Relaxed surfaces of BeTe5Ge4 (P3m1)

Miller indices refer to the conventional cell with roughly a = 4.1 Å, c = 18.0 Å. A slab's termination, or an adsorbate's site, needn't be the most stable one. Unless it was free, the lattice is the bulk crystal's, which may come from another functional.

A (01-14) slab (4 Be, 16 Ge and 20 Te atoms), relaxed in r2SCAN+rVV10 with the first 14 atoms held:
40
Lattice="4.135 0 0 0 22.9285 0 0 0 25.3776" pbc="T T F"
Te 2.067 3.973 10.729
Ge 0 5.87 10.74
Ge 0 1.554 11.136
Te 2.067 22.612 11.104
Te 0 19.355 12.181
Te 0 14.857 12.722
Ge 2.067 16.752 12.735
Be 2.067 20.673 12.655
Te 0 10.527 13.129
Ge 2.067 12.424 13.14
Te 0 6.211 13.526
Ge 2.067 8.108 13.537
Te 0 1.921 13.9
Ge 2.067 3.791 13.933
Te 0 10.386 7.241
Ge 2.067 12.219 7.328
Ge 2.067 7.694 7.68
Te 0 5.913 7.778
Te 0 1.548 8.039
Ge 2.067 3.317 7.997
Te 0 20.085 8.285
Ge 2.067 21.899 8.411
Te 2.067 16.951 9.727
Ge 0 14.544 9.937
Be 0 18.303 9.894
Ge 0 10.195 10.05
Te 2.067 12.625 10.09
Te 2.067 8.345 10.367
Te 2.067 21.58 14.947
Ge 0 19.019 15.077
Be 0 22.847 15.391
Ge 0 14.822 15.561
Te 2.067 17.249 15.569
Ge 0 10.501 15.905
Te 2.067 13.005 15.906
Te 2.067 8.687 16.312
Ge 0 6.199 16.356
Te 2.067 4.38 16.765
Be 2.067 2.041 17.341
Te 0 0.872 17.671

A (11-20) slab (6 Be, 24 Ge and 30 Te atoms), relaxed in r2SCAN+rVV10 with the first 20 atoms held:
60
Lattice="7.162 0 0 0 17.9035 0 0 0 24.5975" pbc="T T F"
Te 0 2.46 11.265
Ge 2.387 3.9 11.265
Te 4.775 6.044 11.265
Ge 0 7.518 11.265
Te 2.387 9.662 11.265
Ge 4.775 11.136 11.265
Te 0 13.297 11.265
Ge 2.387 14.769 11.265
Te 4.775 17.148 11.265
Be 0 17.88 11.265
Te 3.581 2.46 13.332
Ge 5.968 3.9 13.332
Te 1.194 6.044 13.332
Ge 3.581 7.518 13.332
Te 5.968 9.662 13.332
Ge 1.194 11.136 13.332
Te 3.581 13.297 13.332
Ge 5.968 14.769 13.332
Te 1.194 17.148 13.332
Be 3.581 17.88 13.332
Te 6.995 2.591 6.904
Te 4.768 6.09 7.049
Te 2.42 9.723 7.07
Te 0.033 13.384 7.084
Ge 2.145 3.973 7.22
Ge 6.957 7.605 7.24
Ge 4.577 11.256 7.264
Ge 2.136 14.966 7.333
Te 4.923 17.136 7.287
Be 6.88 0.423 7.825
Ge 3.537 7.643 8.945
Ge 1.155 11.291 8.935
Ge 5.843 4.085 8.979
Te 1.204 6.025 9.042
Te 5.999 9.66 9.039
Ge 5.934 14.955 8.958
Te 3.507 2.548 9.105
Te 3.602 13.353 9.056
Be 3.692 0.054 9.199
Te 1.316 17.151 9.194
Be 0.111 0.054 15.398
Te 4.897 17.151 15.403
Te 7.088 2.548 15.492
Te 0.021 13.353 15.542
Ge 2.262 4.085 15.618
Te 4.785 6.025 15.555
Te 2.418 9.66 15.559
Ge 2.353 14.955 15.639
Ge 7.118 7.643 15.653
Ge 4.736 11.291 15.663
Be 3.299 0.423 16.772
Ge 0.996 11.256 17.334
Ge 5.717 14.966 17.265
Te 1.342 17.136 17.311
Ge 5.726 3.973 17.377
Ge 3.376 7.605 17.357
Te 1.187 6.09 17.548
Te 6.001 9.723 17.528
Te 3.614 13.384 17.514
Te 3.414 2.591 17.694

A (01-14) slab (4 Be, 16 Ge and 20 Te atoms), relaxed in r2SCAN+rVV10 with the first 14 atoms held:
40
Lattice="4.135 0 0 0 22.9285 0 0 0 25.0813" pbc="T T F"
Te 0 0.901 11.003
Be 2.067 2.219 11.478
Te 0 19.332 11.545
Ge 2.067 21.226 11.558
Te 0 15.002 11.952
Ge 2.067 16.898 11.963
Te 0 10.685 12.348
Ge 2.067 12.582 12.359
Te 0 6.395 12.722
Ge 2.067 8.265 12.755
Te 2.067 3.138 13.8
Be 0 4.456 14.274
Te 2.067 21.569 14.341
Ge 0 0.535 14.354
Te 0 1.699 7.066
Ge 2.067 3.482 7.229
Te 2.067 21.515 8.622
Be 0 22.843 8.763
Ge 0 18.808 8.856
Te 2.067 16.964 9.061
Ge 0 14.434 9.27
Te 2.067 12.586 9.393
Ge 0 10.153 9.602
Te 2.067 8.337 9.712
Te 2.067 4.095 9.988
Ge 0 5.971 9.999
Ge 0 19.125 14.91
Te 2.067 17.257 14.994
Ge 0 10.746 15.193
Te 2.067 12.981 15.328
Ge 0 14.828 15.255
Te 2.067 8.895 15.586
Be 2.067 6.634 16.157
Te 0 5.468 16.511
Ge 2.067 2.816 16.689
Te 0 1.081 17.098
Ge 2.067 21.494 17.162
Te 0 19.734 17.62
Ge 2.067 17.06 17.774
Te 0 15.256 17.993

A (01-13) slab (8 Be, 32 Ge and 40 Te atoms), relaxed in r2SCAN+rVV10 with the first 22 atoms held:
80
Lattice="8.27 0 0 -2.0675 20.8794 0 0 0 26.5425" pbc="T T F"
Be 2.067 1.823 11.478
Be 6.202 1.823 11.478
Te 0 5.795 13.271
Te 4.135 5.795 13.271
Te 0 10.096 13.475
Te 4.135 10.096 13.475
Ge 2.067 7.643 13.554
Ge 6.202 7.643 13.554
Ge 2.067 11.974 13.739
Ge 6.202 11.974 13.739
Te 0 14.427 13.66
Te 4.135 14.427 13.66
Te 0 18.772 13.837
Te 4.135 18.772 13.837
Te 2.067 2.423 13.902
Te 6.202 2.423 13.902
Ge 2.067 16.305 13.925
Ge 6.202 16.305 13.925
Ge 2.067 20.648 14.103
Ge 6.202 20.648 14.103
Be 0 3.665 14.549
Be 4.135 3.665 14.549
Te 0 1.901 7.004
Te 0.001 5.967 7.239
Te 4.135 6.12 7.299
Te 0 10.448 7.397
Te 4.136 10.395 7.352
Ge 1.827 3.852 7.483
Ge 6.444 3.853 7.484
Ge 2.24 8.01 7.615
Ge 6.031 8.008 7.615
Te 0.001 14.878 7.597
Te 4.134 14.89 7.584
Ge 2.094 12.235 7.68
Ge 6.178 12.24 7.679
Ge 2.06 16.737 7.886
Ge 6.21 16.719 7.879
Te -0.012 19.611 7.983
Te 4.146 19.611 7.983
Be -0.001 0.068 8.599
Be 2.068 20.476 8.798
Te 2.031 3.926 10.238
Te 6.239 3.926 10.239
Ge 0 10.054 10.153
Ge 4.135 5.77 10.317
Te 2.085 8.17 10.339
Te 6.186 8.171 10.339
Ge 0.002 14.395 10.335
Ge 4.134 14.392 10.304
Te 2.07 12.488 10.421
Te 6.201 12.49 10.422
Ge 0 5.833 10.468
Ge 4.135 10.101 10.628
Te 2.067 16.894 10.637
Te 6.203 16.868 10.632
Ge -0.021 18.772 10.657
Ge 4.155 18.771 10.655
Te 0 0.576 11.009
Te 4.135 0.624 10.951
Ge 0 9.574 16.23
Te 2.173 7.883 16.298
Te 6.097 7.882 16.298
Ge 0.001 14.006 16.374
Ge 4.135 13.975 16.372
Te 2.056 12.143 16.491
Te 6.214 12.144 16.491
Ge -0.002 18.311 16.56
Ge 4.137 18.31 16.558
Ge 2.069 1.712 16.709
Ge 6.201 1.714 16.71
Be 2.039 5.588 16.688
Be 6.231 5.587 16.688
Te 2.066 16.477 16.699
Te 6.204 16.475 16.699
Te 0 4.335 16.904
Te 4.135 4.375 16.902
Te 2.069 20.794 16.875
Te 6.201 20.807 16.901
Ge 4.136 9.972 17.467
Te 4.137 9.608 19.846

A (0001) slab (1 Be, 4 Ge and 5 Te atoms), relaxed in r2SCAN+rVV10 with the first 4 atoms held:
10
Lattice="4.135 0 0 -2.0675 3.581 0 0 0 30.0197" pbc="T T F"
Ge 0 2.387 12.237
Te 2.067 1.194 14.616
Be 0 0 15.349
Te 0 0 17.832
Te 0 2.387 7.042
Ge 2.067 1.194 8.47
Te 0 0 10.79
Ge 0 2.387 19.246
Te 2.067 1.194 21.507
Ge 0 0 22.96

A (01-12) slab (8 Be, 32 Ge and 40 Te atoms), relaxed in r2SCAN+rVV10 with the first 28 atoms held:
80
Lattice="8.27 0 0 0 19.2829 0 0 0 27.5594" pbc="T T F"
Te 0 15.006 11.633
Te 4.135 15.006 11.633
Ge 2.067 16.816 12.195
Ge 6.202 16.816 12.195
Te 2.067 3.614 12.333
Te 6.202 3.614 12.333
Te 0 0.185 12.42
Te 4.135 0.185 12.42
Ge 0 5.394 12.907
Ge 4.135 5.394 12.907
Te 2.067 7.828 13.219
Te 6.202 7.828 13.219
Be 2.067 1.309 13.256
Be 6.202 1.309 13.256
Ge 0 9.64 13.78
Ge 4.135 9.64 13.78
Te 2.067 12.074 14.092
Te 6.202 12.074 14.092
Ge 0 13.886 14.652
Ge 4.135 13.886 14.652
Te 2.067 16.336 14.958
Te 6.202 16.336 14.958
Ge 0 18.146 15.52
Ge 4.135 18.146 15.52
Te 2.067 1.515 15.744
Te 6.202 1.515 15.744
Te 0 4.944 15.658
Te 4.135 4.944 15.658
Ge 0 7.417 7.317
Te 2.092 9.244 7.457
Te 6.178 9.244 7.457
Ge 0 10.98 8.038
Ge 4.135 11.162 8.171
Te 2.069 13.504 8.351
Te 6.201 13.504 8.351
Te 0 2.032 8.837
Te 4.135 2.026 8.839
Ge 0 15.319 8.902
Ge 4.135 15.317 8.887
Ge 2.076 3.695 9.503
Ge 6.194 3.695 9.503
Te 2.067 17.901 9.497
Te 6.203 17.901 9.497
Te 4.135 6.357 9.84
Te 0 6.47 9.841
Be 0 19.17 9.98
Be 4.135 19.165 9.985
Ge 2.178 8.195 10.227
Ge 6.092 8.195 10.227
Te 0 10.668 10.807
Te 4.135 10.677 10.824
Ge 2.031 12.562 11.076
Ge 6.239 12.562 11.076
Ge 2.097 6.757 16.186
Ge 6.173 6.757 16.186
Be 0 2.686 16.539
Be 4.135 2.693 16.56
Te 0 9.242 16.724
Te 4.135 9.29 16.706
Ge 2.041 11.143 17.104
Ge 6.229 11.143 17.104
Te 0 13.608 17.481
Te 4.135 13.605 17.483
Ge 2.028 15.458 17.64
Ge 6.242 15.458 17.64
Te 0 17.889 18.318
Te 4.135 17.884 18.31
Ge 2.079 0.403 18.424
Ge 6.191 0.403 18.424
Te 0 2.989 18.991
Te 4.135 3.025 18.999
Be 2.037 4.263 18.993
Be 6.233 4.263 18.993
Te 2.173 6.588 19.053
Te 6.097 6.588 19.053
Ge 0 8.189 19.352
Ge 4.135 9.123 19.542
Te 2.073 10.969 19.935
Te 6.197 10.969 19.935
Ge 4.135 12.7 20.192

A (01-13) slab (16 Be, 64 Ge and 80 Te atoms), relaxed in r2SCAN+rVV10 with the first 44 atoms held:
160
Lattice="16.54 0 0 -2.0675 20.8794 0 0 0 26.5425" pbc="T T F"
Be 2.067 1.823 11.478
Be 6.202 1.823 11.478
Be 10.337 1.823 11.478
Be 14.472 1.823 11.478
Te 0 5.795 13.271
Te 4.135 5.795 13.271
Te 8.27 5.795 13.271
Te 12.405 5.795 13.271
Te 0 10.096 13.475
Te 4.135 10.096 13.475
Te 8.27 10.096 13.475
Te 12.405 10.096 13.475
Ge 2.067 7.643 13.554
Ge 6.202 7.643 13.554
Ge 10.337 7.643 13.554
Ge 14.472 7.643 13.554
Ge 2.067 11.974 13.739
Ge 6.202 11.974 13.739
Ge 10.337 11.974 13.739
Ge 14.472 11.974 13.739
Te 0 14.427 13.66
Te 4.135 14.427 13.66
Te 8.27 14.427 13.66
Te 12.405 14.427 13.66
Te 0 18.772 13.837
Te 4.135 18.772 13.837
Te 8.27 18.772 13.837
Te 12.405 18.772 13.837
Te 2.067 2.423 13.902
Te 6.202 2.423 13.902
Te 10.337 2.423 13.902
Te 14.472 2.423 13.902
Ge 2.067 16.305 13.925
Ge 6.202 16.305 13.925
Ge 10.337 16.305 13.925
Ge 14.472 16.305 13.925
Ge 2.067 20.648 14.103
Ge 6.202 20.648 14.103
Ge 10.337 20.648 14.103
Ge 14.472 20.648 14.103
Be 0 3.665 14.549
Be 4.135 3.665 14.549
Be 8.27 3.665 14.549
Be 12.405 3.665 14.549
Te 4.135 1.781 7.037
Te 0.086 1.857 7.028
Te 8.185 1.855 7.028
Te -0.078 6.003 7.294
Te 8.348 6.003 7.293
Te 4.136 6.098 7.31
Te 12.404 6.116 7.326
Ge 2.146 3.567 7.439
Ge 6.126 3.566 7.439
Ge 10.037 3.762 7.444
Ge 14.773 3.763 7.444
Te 4.134 10.38 7.425
Te -0.004 10.457 7.427
Te 8.273 10.46 7.427
Te 12.406 10.473 7.441
Ge 2.178 7.936 7.61
Ge 6.096 7.934 7.61
Ge 10.353 7.879 7.573
Ge 14.456 7.878 7.574
Te 0.006 14.894 7.616
Te 4.133 14.899 7.612
Te 8.265 14.88 7.615
Te 12.406 14.882 7.61
Ge 2.107 12.23 7.704
Ge 6.163 12.236 7.706
Ge 10.329 12.308 7.741
Ge 14.481 12.304 7.739
Ge 6.187 16.736 7.922
Ge 10.329 16.728 7.911
Ge 14.493 16.736 7.918
Ge 2.071 16.757 7.931
Te -0.016 19.531 8.043
Te 4.15 19.53 8.044
Te 8.269 19.588 7.995
Te 12.408 19.589 7.995
Be 0.016 0.005 8.599
Be 8.254 0.004 8.599
Be 2.067 20.814 8.594
Be 10.339 20.459 8.819
Te 2.077 3.871 10.194
Te 6.194 3.871 10.194
Te 10.311 3.896 10.193
Te 14.499 3.897 10.193
Ge 12.405 5.77 10.176
Ge 0.001 10.054 10.156
Ge 8.27 10.059 10.155
Ge 12.404 10.066 10.163
Ge 0.024 5.769 10.334
Ge 4.135 5.752 10.299
Ge 8.247 5.768 10.335
Te 2.069 8.15 10.339
Te 6.202 8.152 10.339
Te 10.338 8.167 10.336
Te 14.472 8.166 10.337
Ge 0.015 14.411 10.334
Ge 4.132 14.403 10.325
Ge 8.258 14.409 10.332
Ge 12.407 14.415 10.325
Te 2.081 12.497 10.45
Ge 4.137 10.083 10.549
Te 6.186 12.496 10.452
Te 10.328 12.512 10.484
Te 14.485 12.515 10.482
Te 2.068 16.89 10.677
Te 6.199 16.876 10.672
Te 10.336 16.89 10.662
Te 14.475 16.87 10.667
Ge 0.001 18.779 10.662
Ge 4.137 18.78 10.663
Ge 8.245 18.771 10.667
Ge 12.428 18.769 10.665
Te -0.004 0.568 11.02
Te 4.135 0.556 11.023
Te 8.274 0.568 11.02
Te 12.405 0.611 10.974
Ge 0.103 9.704 16.22
Ge 8.166 9.706 16.22
Ge 12.405 9.807 16.208
Te 2.193 7.923 16.315
Te 6.077 7.923 16.315
Te 10.325 7.908 16.385
Te 14.484 7.907 16.385
Ge 0.023 14.034 16.373
Ge 4.134 14.016 16.371
Ge 8.248 14.033 16.373
Ge 12.406 14.022 16.373
Te 2.062 12.164 16.517
Te 6.207 12.164 16.518
Te 10.337 12.17 16.529
Te 14.474 12.17 16.529
Ge 0 18.334 16.559
Ge 4.133 18.33 16.559
Ge 8.269 18.325 16.562
Ge 12.41 18.329 16.561
Ge 2.078 1.732 16.725
Ge 6.192 1.732 16.725
Ge 10.329 1.71 16.713
Ge 14.481 1.711 16.713
Be 2.026 5.624 16.69
Be 6.243 5.624 16.69
Be 10.349 5.576 16.668
Be 14.461 5.576 16.669
Te 2.064 16.486 16.718
Te 6.204 16.484 16.716
Te 10.339 16.491 16.709
Te 14.473 16.491 16.71
Te -0.017 4.368 16.91
Te 4.135 4.415 16.899
Te 8.286 4.369 16.91
Te 12.404 4.362 16.923
Te -2.061 20.819 16.919
Te 2.068 20.823 16.928
Te 6.195 20.817 16.918
Te 10.338 20.8 16.885
Ge 4.135 9.993 17.54
Te 4.137 9.605 19.918
